Relaxed structures from a DFT study of gaseous SiBr2; name: dibromosilylene

They can include metastable forms and fragments. An ion may have rearranged or come apart. Learned potentials proposed many of the starting structures.

The neutral form of SiBr2 (2 Br and 1 Si atoms, singlet), relaxed in ωB97X-D3(BJ):
3
pbc="F F F"
Si -0.849 0.376 0.191
Br 0.458 0.651 -1.599
Br 0.391 -1.027 1.409

The cation of SiBr2 (2 Br and 1 Si atoms, charge +1, doublet), relaxed in ωB97X-D3(BJ):
3
pbc="F F F"
Si -0.621 0.231 0.151
Br 0.272 0.828 -1.673
Br 0.349 -1.058 1.522

The anion of SiBr2 (2 Br and 1 Si atoms, charge -1, doublet), relaxed in ωB97X-D3(BJ):
3
pbc="F F F"
Si -0.942 0.396 0.192
Br 0.511 0.66 -1.672
Br 0.431 -1.056 1.481
